Relaxed structures: Fm-3m Mg2Si(111) on Fm-3m Rb2PtCl6(111)

7 cells of Mg2Si(111) on 3 of Rb2PtCl6(111), with [12-3] along [1-21]; the film is strained by +1.8% and +1.8% in the plane and −0.7% along its normal. The learned potential PET-MAD placed the film on the substrate, for up to three pairs of terminations. DFT then relaxed up to 6 Å on each side of the interface, with the rest of the substrate held and the rest of the film rigid, and the same atoms of each slab alone.

The interface (72 Cl, 98 Mg, 12 Pt, 24 Rb and 49 Si atoms), relaxed in r2SCAN+rVV10:
255
Lattice="0 12.0461 0 -10.4322 -6.0231 0 0 0 60.48" pbc="T T F"
Cl -8.774 -5.065 7.344
Cl -6.953 -1.909 7.342
Cl -8.608 0.957 7.344
Cl -5.296 0.958 7.344
Cl -1.654 0.957 7.344
Cl -10.431 4.114 7.342
Cl -3.476 4.114 7.342
Cl -5.131 6.98 7.344
Cl -1.819 6.981 7.344
Rb -10.427 -2.01 7.447
Rb -6.95 4.013 7.447
Rb -3.472 10.036 7.447
Pt -10.428 -6.021 8.685
Pt -6.951 0.002 8.685
Pt -3.474 6.025 8.685
Cl -10.431 -4.126 10.055
Cl -8.593 -0.95 10.053
Cl -5.311 -0.946 10.054
Cl -6.954 1.897 10.055
Cl -8.788 5.077 10.054
Cl -5.116 5.074 10.053
Cl -1.833 5.077 10.054
Cl -3.476 7.92 10.055
Cl -1.639 11.096 10.053
Rb -6.951 -4.013 10.153
Rb -10.429 2.01 10.153
Rb -3.474 2.01 10.153
Rb -6.955 0 12.995
Rb 0 0 12.995
Rb -3.477 6.023 12.995
Cl -8.604 -3.063 13.068
Cl -5.305 -3.063 13.068
Cl -3.477 0.103 13.068
Cl -8.783 2.96 13.068
Cl -5.127 2.96 13.068
Cl -1.828 2.96 13.068
Cl -6.955 6.126 13.068
Cl 0 6.126 13.068
Cl -1.65 8.983 13.068
Pt -6.955 -4.015 14.415
Pt -3.477 2.008 14.415
Pt 0 8.031 14.415
Cl -8.604 -4.968 15.762
Cl -6.955 -2.111 15.762
Rb -3.477 -2.008 15.834
Cl -8.783 1.055 15.762
Cl -5.127 1.055 15.762
Cl -1.828 1.055 15.762
Cl -3.477 3.912 15.762
Rb -6.955 4.015 15.834
Rb 0 4.015 15.834
Cl -5.305 7.078 15.762
Cl -1.65 7.078 15.762
Cl 0 9.936 15.762
Rb -6.955 -4.015 18.674
Cl -8.783 -1.055 18.747
Cl -5.127 -1.055 18.747
Cl -1.828 -1.055 18.747
Rb -3.477 2.008 18.674
Cl -6.955 2.111 18.747
Cl 0 2.111 18.747
Cl -8.604 4.968 18.747
Cl -5.305 4.968 18.747
Cl -1.65 4.968 18.747
Rb 0 8.031 18.674
Cl -3.477 8.134 18.747
Pt -3.477 -2.008 20.093
Pt -6.955 4.015 20.093
Pt 0 4.015 20.093
Cl -8.783 -2.96 21.44
Cl -5.127 -2.96 21.44
Cl -3.477 -0.103 21.44
Cl -8.604 3.063 21.44
Cl -5.305 3.063 21.44
Cl -1.65 3.063 21.44
Cl -6.955 5.92 21.44
Cl 0 5.92 21.44
Cl -1.828 9.086 21.44
Rb -6.955 0 21.513
Rb 0 0 21.513
Rb -3.477 6.023 21.513
Cl -2.049 1.244 24.048
Rb -10.331 -2.153 24.242
Rb -3.461 -1.823 24.238
Rb -7.065 3.905 24.301
Cl -6.934 -2.026 24.442
Cl -5.388 0.916 24.447
Cl -8.889 -5.132 24.493
Cl -0.091 10.239 24.483
Cl -8.653 0.81 24.566
Cl -2.989 4.179 24.905
Cl -5.183 6.524 24.885
Cl -2.028 7.304 24.884
Pt -6.936 -0.144 25.869
Pt -0.055 0.011 25.894
Pt -3.369 5.995 26.304
Rb -3.356 1.668 26.79
Rb -10.167 2.288 26.933
Rb -7.155 7.892 26.909
Cl -10.415 -4.05 27.245
Cl -1.707 10.997 27.25
Cl -5.276 -1.087 27.28
Cl -8.133 4.731 27.433
Cl -8.439 -1.088 27.482
Cl -6.838 1.634 27.464
Cl -4.678 4.527 27.716
Cl -1.407 5.524 27.668
Cl -3.902 7.888 27.711
Mg -6.793 -0.137 29.325
Mg -9.895 -3.602 29.671
Mg -2.217 -0.976 29.688
Mg -8.21 4.308 29.711
Mg -3.85 3.576 29.874
Mg -1.002 6.65 29.877
Mg -5.099 7.598 29.887
Si -4.758 -1.813 30.677
Si -9.319 -0.996 30.692
Si -1.893 1.635 30.675
Si -6.28 2.518 30.708
Si -7.747 6.863 30.683
Si -0.301 9.319 30.659
Si -3.312 5.937 31.024
Mg -7.272 -2.642 31.51
Mg -4.34 0.753 31.511
Mg -8.742 1.587 31.486
Mg -10.25 5.92 31.56
Mg -1.335 4.145 31.666
Mg -5.83 5.104 31.673
Mg -2.755 8.538 31.659
Mg -4.806 -1.806 33.413
Mg -9.282 -0.956 33.428
Mg -1.858 1.598 33.395
Mg -6.293 2.484 33.429
Mg -7.799 6.846 33.396
Mg -0.294 9.36 33.383
Mg -3.315 5.937 33.598
Si -8.774 1.617 34.344
Si -10.271 5.931 34.348
Si -7.286 -2.653 34.356
Si -4.322 0.767 34.36
Si -1.318 4.191 34.408
Si -5.829 5.071 34.407
Si -2.812 8.538 34.405
Mg -9.775 -3.536 35.264
Mg -2.324 -0.955 35.264
Mg -6.795 -0.095 35.264
Mg -3.814 3.347 35.264
Mg -8.285 4.208 35.264
Mg -0.834 6.789 35.264
Mg -5.305 7.649 35.264
Mg -7.293 -2.675 37.091
Mg -4.312 0.766 37.091
Mg -8.783 1.627 37.091
Mg -1.331 4.208 37.091
Mg -5.802 5.068 37.091
Mg -10.273 5.929 37.091
Mg -2.822 8.51 37.091
Si -9.775 -3.536 37.989
Si -2.324 -0.955 37.989
Si -6.795 -0.095 37.989
Si -3.814 3.347 37.989
Si -8.285 4.208 37.989
Si -0.833 6.789 37.989
Si -5.304 7.649 37.989
Mg -4.808 -1.815 38.887
Mg -9.279 -0.955 38.887
Mg -1.827 1.626 38.887
Mg -6.298 2.487 38.887
Mg -3.317 5.928 38.887
Mg -7.788 6.789 38.887
Mg -0.337 9.37 38.887
Mg -9.776 -3.536 40.715
Mg -2.325 -0.955 40.715
Mg -6.796 -0.094 40.715
Mg -3.815 3.348 40.715
Mg -8.286 4.208 40.715
Mg -0.835 6.789 40.715
Mg -5.305 7.65 40.715
Si -4.807 -1.815 41.613
Si -9.278 -0.955 41.613
Si -1.827 1.626 41.613
Si -6.298 2.487 41.613
Si -3.317 5.928 41.613
Si -7.788 6.789 41.613
Si -0.336 9.37 41.613
Mg -7.292 -2.676 42.511
Mg -4.311 0.766 42.511
Mg -8.782 1.626 42.511
Mg -1.33 4.208 42.511
Mg -5.801 5.068 42.511
Mg -10.272 5.928 42.511
Mg -2.821 8.51 42.511
Mg -4.809 -1.815 44.338
Mg -9.28 -0.955 44.338
Mg -1.828 1.627 44.338
Mg -6.299 2.487 44.338
Mg -3.318 5.929 44.338
Mg -7.789 6.789 44.338
Mg -0.338 9.371 44.338
Si -7.291 -2.676 45.237
Si -4.311 0.766 45.237
Si -8.782 1.626 45.237
Si -1.33 4.207 45.237
Si -5.801 5.068 45.237
Si -10.272 5.928 45.237
Si -2.82 8.51 45.237
Mg -9.775 -3.536 46.135
Mg -2.324 -0.955 46.135
Mg -6.795 -0.095 46.135
Mg -3.814 3.347 46.135
Mg -8.285 4.208 46.135
Mg -0.834 6.789 46.135
Mg -5.305 7.649 46.135
Mg -7.293 -2.675 47.962
Mg -4.312 0.766 47.962
Mg -8.783 1.627 47.962
Mg -1.331 4.208 47.962
Mg -5.802 5.068 47.962
Mg -10.273 5.929 47.962
Mg -2.822 8.51 47.962
Si -9.774 -3.535 48.841
Si -2.323 -0.954 48.841
Si -6.794 -0.094 48.841
Si -3.813 3.348 48.841
Si -8.284 4.208 48.841
Si -0.832 6.79 48.841
Si -5.303 7.65 48.841
Mg -4.806 -1.815 49.762
Mg -9.277 -0.954 49.762
Mg -1.826 1.627 49.762
Mg -6.297 2.488 49.762
Mg -3.316 5.93 49.762
Mg -7.787 6.79 49.762
Mg -0.336 9.371 49.762
Mg -9.776 -3.535 51.538
Mg -2.325 -0.953 51.538
Mg -6.796 -0.093 51.538
Mg -3.815 3.349 51.538
Mg -8.286 4.209 51.538
Mg -0.834 6.791 51.538
Mg -5.305 7.651 51.538
Si -4.809 -1.814 52.52
Si -9.28 -0.954 52.52
Si -1.828 1.628 52.52
Si -6.299 2.488 52.52
Si -3.319 5.93 52.52
Si -7.79 6.79 52.52
Si -0.338 9.371 52.52
Mg -7.293 -2.673 53.145
Mg -4.312 0.769 53.145
Mg -8.783 1.63 53.145
Mg -1.332 4.211 53.145
Mg -5.803 5.071 53.145
Mg -10.274 5.932 53.145
Mg -2.822 8.513 53.145

The strained slab of Fm-3m Mg2Si(111) alone (98 Mg and 49 Si atoms), relaxed in r2SCAN+rVV10:
147
Lattice="0 12.0461 0 -10.4322 -6.0231 0 0 0 38.4" pbc="T T F"
Mg -9.787 -3.528 7.664
Mg -2.336 -0.947 7.664
Mg -6.806 -0.087 7.665
Mg -3.826 3.355 7.665
Mg -8.296 4.216 7.665
Mg -0.844 6.798 7.664
Mg -5.316 7.656 7.665
Si -4.817 -1.807 8.295
Si -9.289 -0.946 8.295
Si -1.836 1.635 8.295
Si -6.307 2.496 8.295
Si -3.326 5.937 8.295
Si -7.797 6.799 8.295
Si -0.345 9.38 8.295
Mg -7.3 -2.666 9.28
Mg -4.318 0.775 9.279
Mg -8.789 1.636 9.28
Mg -1.337 4.217 9.28
Mg -5.809 5.077 9.28
Mg -10.279 5.938 9.28
Mg -2.827 8.519 9.279
Mg -4.813 -1.804 11.056
Mg -9.285 -0.944 11.057
Mg -1.833 1.637 11.057
Mg -6.304 2.497 11.056
Mg -3.323 5.939 11.056
Mg -7.795 6.8 11.057
Mg -0.342 9.381 11.057
Si -7.297 -2.664 11.979
Si -4.318 0.778 11.979
Si -8.789 1.638 11.98
Si -1.337 4.22 11.979
Si -5.807 5.079 11.979
Si -10.279 5.94 11.979
Si -2.827 8.521 11.979
Mg -9.781 -3.525 12.855
Mg -2.33 -0.943 12.855
Mg -6.801 -0.083 12.855
Mg -3.82 3.359 12.855
Mg -8.291 4.219 12.855
Mg -0.84 6.801 12.855
Mg -5.31 7.661 12.855
Mg -7.298 -2.664 14.682
Mg -4.318 0.778 14.682
Mg -8.789 1.638 14.682
Mg -1.337 4.22 14.682
Mg -5.808 5.08 14.682
Mg -10.279 5.941 14.682
Mg -2.828 8.522 14.682
Si -9.781 -3.525 15.58
Si -2.329 -0.943 15.58
Si -6.8 -0.083 15.58
Si -3.82 3.359 15.58
Si -8.291 4.219 15.58
Si -0.839 6.8 15.58
Si -5.31 7.661 15.58
Mg -4.814 -1.804 16.479
Mg -9.285 -0.943 16.479
Mg -1.833 1.638 16.479
Mg -6.304 2.498 16.479
Mg -3.323 5.94 16.479
Mg -7.794 6.801 16.479
Mg -0.343 9.382 16.479
Mg -9.782 -3.524 18.306
Mg -2.331 -0.943 18.306
Mg -6.802 -0.083 18.306
Mg -3.821 3.359 18.306
Mg -8.292 4.22 18.306
Mg -0.84 6.801 18.306
Mg -5.311 7.661 18.306
Si -4.813 -1.804 19.204
Si -9.284 -0.943 19.204
Si -1.833 1.638 19.204
Si -6.304 2.498 19.204
Si -3.323 5.94 19.204
Si -7.794 6.8 19.204
Si -0.342 9.382 19.204
Mg -7.298 -2.664 20.102
Mg -4.317 0.777 20.102
Mg -8.788 1.638 20.102
Mg -1.336 4.219 20.102
Mg -5.807 5.08 20.102
Mg -10.278 5.94 20.102
Mg -2.826 8.521 20.102
Mg -4.815 -1.804 21.929
Mg -9.286 -0.943 21.929
Mg -1.834 1.638 21.929
Mg -6.305 2.499 21.929
Mg -3.324 5.941 21.929
Mg -7.795 6.801 21.929
Mg -0.344 9.382 21.929
Si -7.297 -2.664 22.828
Si -4.316 0.777 22.828
Si -8.787 1.638 22.828
Si -1.336 4.219 22.828
Si -5.807 5.08 22.828
Si -10.278 5.94 22.828
Si -2.826 8.521 22.828
Mg -9.781 -3.525 23.726
Mg -2.33 -0.943 23.726
Mg -6.801 -0.083 23.726
Mg -3.82 3.359 23.726
Mg -8.291 4.219 23.726
Mg -0.84 6.801 23.726
Mg -5.31 7.661 23.726
Mg -7.298 -2.664 25.553
Mg -4.318 0.778 25.553
Mg -8.789 1.638 25.553
Mg -1.337 4.22 25.553
Mg -5.808 5.08 25.553
Mg -10.279 5.941 25.553
Mg -2.828 8.522 25.553
Si -9.78 -3.524 26.432
Si -2.329 -0.943 26.432
Si -6.8 -0.082 26.432
Si -3.819 3.36 26.432
Si -8.29 4.22 26.432
Si -0.838 6.801 26.432
Si -5.309 7.662 26.432
Mg -4.812 -1.803 27.353
Mg -9.283 -0.942 27.353
Mg -1.832 1.639 27.353
Mg -6.303 2.499 27.353
Mg -3.322 5.941 27.353
Mg -7.793 6.801 27.353
Mg -0.341 9.383 27.353
Mg -9.782 -3.523 29.13
Mg -2.33 -0.942 29.13
Mg -6.801 -0.081 29.13
Mg -3.821 3.361 29.13
Mg -8.292 4.221 29.13
Mg -0.84 6.802 29.13
Mg -5.311 7.663 29.13
Si -4.815 -1.803 30.111
Si -9.286 -0.942 30.111
Si -1.834 1.639 30.111
Si -6.305 2.5 30.111
Si -3.325 5.941 30.111
Si -7.795 6.802 30.111
Si -0.344 9.383 30.111
Mg -7.299 -2.661 30.736
Mg -4.318 0.781 30.736
Mg -8.789 1.641 30.736
Mg -1.338 4.223 30.736
Mg -5.808 5.083 30.736
Mg -10.279 5.943 30.736
Mg -2.828 8.525 30.736
